Relaxed structures: R-3m KSmS2(10-14) on P21/m HfS3(001)

3 cells of KSmS2(10-14) on 6 of HfS3(001), with [20-2-1] along [1-20]; the film is strained by +1.3% and +0.9% in the plane and −0.2% along its normal. The learned potential PET-MAD placed the film on the substrate, for up to three pairs of terminations. DFT then relaxed up to 6 Å on each side of the interface, with the rest of the substrate held and the rest of the film rigid, and the same atoms of each slab alone.

The interface (36 Hf, 21 K, 150 S and 21 Sm atoms), relaxed in r2SCAN+rVV10:
228
Lattice="7.1818 5.0957 0 -7.1818 10.1914 0 0 0 60.48" pbc="T T F"
S 0.893 1.917 7.888
S -2.692 4.937 7.879
S 0.899 4.937 7.879
S 4.49 4.937 7.879
S -2.698 7.013 7.888
S 0.893 7.013 7.888
S 4.484 7.013 7.888
S -6.282 10.032 7.879
S -2.692 10.032 7.879
S 0.899 10.032 7.879
S -2.698 12.108 7.888
S 0.893 12.108 7.888
Hf -0.899 5.973 9.437
Hf 2.691 5.973 9.437
Hf 6.282 5.973 9.437
Hf -4.49 11.069 9.437
Hf -0.899 11.069 9.437
Hf 2.691 11.069 9.437
S -0.899 3.425 10.338
S 2.692 3.425 10.338
S -4.49 8.521 10.338
S -0.899 8.521 10.338
S 2.692 8.521 10.338
S -0.899 13.617 10.338
S 0.897 0.874 11.286
S -2.694 5.97 11.286
S 0.897 5.97 11.286
S 4.488 5.97 11.286
S -2.694 11.066 11.286
S 0.897 11.066 11.286
Hf 0.898 3.424 12.183
Hf 4.489 3.424 12.183
Hf -2.693 8.519 12.183
Hf 0.898 8.519 12.183
Hf 4.489 8.519 12.183
Hf 0.898 13.615 12.183
S -0.898 2.38 13.728
S 2.693 2.38 13.728
S -0.898 4.452 13.744
S 2.693 4.452 13.744
S -4.489 7.475 13.728
S -0.898 7.475 13.728
S 2.693 7.475 13.728
S -4.489 9.548 13.744
S -0.898 9.548 13.744
S 2.693 9.548 13.744
S -0.898 12.571 13.728
S -0.898 14.644 13.744
S 0.898 1.025 16.786
S 0.898 3.098 16.801
S -2.693 6.121 16.786
S 0.898 6.121 16.786
S 4.489 6.121 16.786
S -2.693 8.193 16.801
S 0.898 8.193 16.801
S 4.489 8.193 16.801
S -2.693 11.216 16.786
S 0.898 11.216 16.786
S -2.693 13.289 16.801
S 0.898 13.289 16.801
Hf -0.898 2.054 18.347
Hf 2.693 2.054 18.347
Hf -4.489 7.149 18.347
Hf -0.898 7.149 18.347
Hf 2.693 7.149 18.347
Hf -0.898 12.245 18.347
S -0.898 4.603 19.248
S 2.693 4.603 19.248
S 6.284 4.603 19.248
S -4.489 9.698 19.248
S -0.898 9.698 19.248
S 2.693 9.698 19.248
S 0.898 2.053 20.2
S -2.693 7.149 20.2
S 0.898 7.149 20.2
S 4.489 7.149 20.2
S -2.693 12.245 20.2
S 0.898 12.245 20.2
Hf -2.693 4.602 21.101
Hf 0.898 4.602 21.101
Hf 4.489 4.602 21.101
Hf -6.284 9.698 21.101
Hf -2.693 9.698 21.101
Hf 0.898 9.698 21.101
S -0.898 3.558 22.647
S 2.693 3.558 22.647
S -4.489 8.654 22.647
S -0.898 8.654 22.647
S 2.693 8.654 22.647
S -0.898 13.75 22.647
S -0.898 5.631 22.662
S 2.693 5.631 22.662
S 6.284 5.631 22.662
S -4.489 10.727 22.662
S -0.898 10.727 22.662
S 2.693 10.727 22.662
S 0.898 2.203 25.704
S -2.693 4.276 25.72
S 0.898 4.276 25.72
S 4.489 4.276 25.72
S -2.693 7.299 25.704
S 0.898 7.299 25.704
S 4.489 7.299 25.704
S -6.284 9.372 25.72
S -2.693 9.372 25.72
S 0.898 9.372 25.72
S -2.693 12.395 25.704
S 0.898 12.395 25.704
Hf -0.898 3.232 27.265
Hf 2.693 3.232 27.265
Hf -4.489 8.328 27.265
Hf -0.898 8.328 27.265
Hf 2.693 8.328 27.265
Hf -0.898 13.424 27.265
S 6.28 5.793 28.15
S -0.898 5.789 28.179
S 2.685 5.767 28.173
S -4.483 10.868 28.16
S -0.894 10.888 28.176
S 2.695 10.87 28.173
S 0.896 3.235 29.124
S 4.487 3.232 29.12
S -2.695 8.328 29.123
S 0.897 8.328 29.121
S 4.492 8.329 29.121
S 0.9 13.423 29.12
Hf 0.891 0.686 30.003
Hf -2.698 5.78 30.036
Hf 0.895 5.767 30.037
Hf 4.495 5.78 30.015
Hf -2.696 10.879 30.024
Hf 0.907 10.889 30.034
S 6.307 4.673 31.458
S 2.669 6.886 31.478
S -0.872 9.785 31.506
S -4.515 11.976 31.494
S -0.919 1.647 31.634
S -0.892 4.698 31.57
S -0.9 6.781 31.638
S -4.496 6.86 31.557
S -4.476 9.899 31.627
S 2.693 9.877 31.625
S 2.742 4.819 31.717
S -0.933 11.859 31.693
K -2.624 5.818 34.677
S 3.696 7.74 34.736
K -0.23 2.453 34.761
S 6.08 4.357 34.763
K -5.03 9.179 34.786
S 1.293 11.135 34.753
S 3.021 2.174 35.006
Sm 3.405 5.001 35.012
S 0.62 5.59 34.993
Sm 1.022 8.402 35.02
S -1.777 8.98 34.999
Sm -1.371 11.805 35.013
S 3.288 4.921 37.711
S 0.902 8.318 37.706
S -1.491 11.715 37.714
Sm 2.9 2.097 37.801
K 6.532 4.678 37.831
Sm 0.498 5.492 37.796
K 4.145 8.072 37.816
Sm -1.895 8.89 37.794
K 1.752 11.465 37.826
S -2.239 6.099 37.946
S 0.157 2.704 37.955
S -4.633 9.496 37.959
S 2.859 2.12 40.626
S 0.465 5.517 40.626
S -1.929 8.914 40.626
Sm 0.143 2.659 40.783
K 3.732 5.209 40.782
Sm -2.251 6.056 40.783
K 1.338 8.606 40.782
Sm -4.645 9.453 40.783
K -1.056 12.003 40.782
S 4.607 8.297 40.939
S 2.213 11.694 40.939
S -0.181 15.091 40.939
S 0.055 2.678 43.606
S -2.339 6.076 43.606
S -4.733 9.473 43.606
K 3.322 2.37 43.762
Sm 6.915 4.915 43.763
K 0.929 5.767 43.762
Sm 4.521 8.313 43.763
K -1.465 9.164 43.762
Sm 2.127 11.71 43.763
S 4.197 5.458 43.918
S 1.803 8.855 43.918
S -0.591 12.253 43.918
S 6.827 4.936 46.586
S 4.433 8.333 46.586
S 2.039 11.73 46.586
K 0.519 2.929 46.742
Sm 4.112 5.474 46.742
K -1.875 6.326 46.742
Sm 1.718 8.871 46.742
K -4.269 9.723 46.742
Sm -0.676 12.268 46.742
S 1.393 6.017 46.898
S -1.001 9.414 46.898
S -3.395 12.811 46.898
S 4.095 5.43 49.489
S 1.701 8.828 49.489
S -0.693 12.225 49.489
S 1.029 3.258 49.737
K -2.256 3.483 49.669
Sm 1.388 6.055 49.661
S -1.365 6.655 49.737
K -4.65 6.88 49.669
Sm -1.006 9.452 49.661
S -3.759 10.052 49.737
K -7.044 10.277 49.669
Sm -3.4 12.849 49.661
Sm 0.91 3.169 52.364
S 1.277 5.978 52.394
Sm -1.484 6.566 52.364
S -1.117 9.375 52.394
Sm -3.878 9.963 52.364
S -3.511 12.772 52.394
S -1.694 3.877 52.727
K 4.571 5.77 52.702
S -4.088 7.274 52.727
K 2.177 9.168 52.702
S -6.481 10.672 52.727
K -0.217 12.565 52.702

The strained slab of R-3m KSmS2(10-14) alone (21 K, 42 S and 21 Sm atoms), relaxed in r2SCAN+rVV10:
84
Lattice="7.1818 5.0957 0 -7.1818 10.1914 0 0 0 32" pbc="T T F"
K -0.205 2.447 6.95
S 6.117 4.379 6.951
K -2.598 5.844 6.951
S 3.724 7.776 6.951
K -4.992 9.241 6.95
S 1.33 11.173 6.951
S 3.06 2.22 7.239
S 0.666 5.618 7.239
S -1.728 9.015 7.239
Sm 3.464 5.049 7.284
Sm 1.07 8.447 7.284
Sm -1.324 11.844 7.284
Sm 2.939 2.132 10.029
S 3.343 4.962 9.963
Sm 0.545 5.529 10.029
S 0.949 8.359 9.963
Sm -1.849 8.926 10.029
S -1.445 11.756 9.963
K 6.588 4.716 10.053
K 4.194 8.111 10.053
K 1.8 11.509 10.053
S 0.201 2.739 10.19
S -2.193 6.136 10.19
S -4.587 9.534 10.19
S 2.921 2.169 12.861
S 0.527 5.566 12.861
S -1.867 8.964 12.861
Sm 0.205 2.708 13.018
K 3.794 5.258 13.018
Sm -2.189 6.105 13.018
K 1.4 8.655 13.018
Sm -4.582 9.502 13.018
K -0.994 12.052 13.018
S 4.669 8.346 13.174
S 2.275 11.743 13.174
S -0.119 15.14 13.174
S 0.117 2.728 15.841
S -2.277 6.125 15.841
S -4.671 9.522 15.841
K 3.385 2.419 15.997
Sm 6.977 4.965 15.998
K 0.991 5.817 15.997
Sm 4.583 8.362 15.998
K -1.403 9.214 15.997
Sm 2.19 11.759 15.998
S 4.259 5.508 16.154
S 1.865 8.905 16.154
S -0.529 12.302 16.154
S 6.889 4.985 18.821
S 4.495 8.382 18.821
S 2.101 11.779 18.821
K 0.581 2.978 18.977
Sm 4.174 5.523 18.978
K -1.813 6.375 18.977
Sm 1.78 8.921 18.978
K -4.207 9.772 18.977
Sm -0.614 12.318 18.978
S 1.455 6.066 19.134
S -0.939 9.463 19.134
S -3.333 12.86 19.134
S 4.157 5.48 21.725
S 1.763 8.877 21.725
S -0.631 12.274 21.725
K -2.194 3.532 21.904
Sm 1.45 6.104 21.896
K -4.588 6.929 21.904
Sm -0.943 9.502 21.896
K -6.982 10.327 21.904
Sm -3.337 12.899 21.896
S 1.091 3.307 21.972
S -1.303 6.704 21.972
S -3.697 10.101 21.972
Sm 0.972 3.218 24.599
S 1.339 6.027 24.629
Sm -1.422 6.615 24.599
S -1.055 9.424 24.629
Sm -3.816 10.012 24.599
S -3.449 12.821 24.629
K 4.633 5.82 24.938
K 2.239 9.217 24.938
K -0.155 12.614 24.938
S -1.632 3.927 24.962
S -4.025 7.324 24.962
S -6.419 10.721 24.962
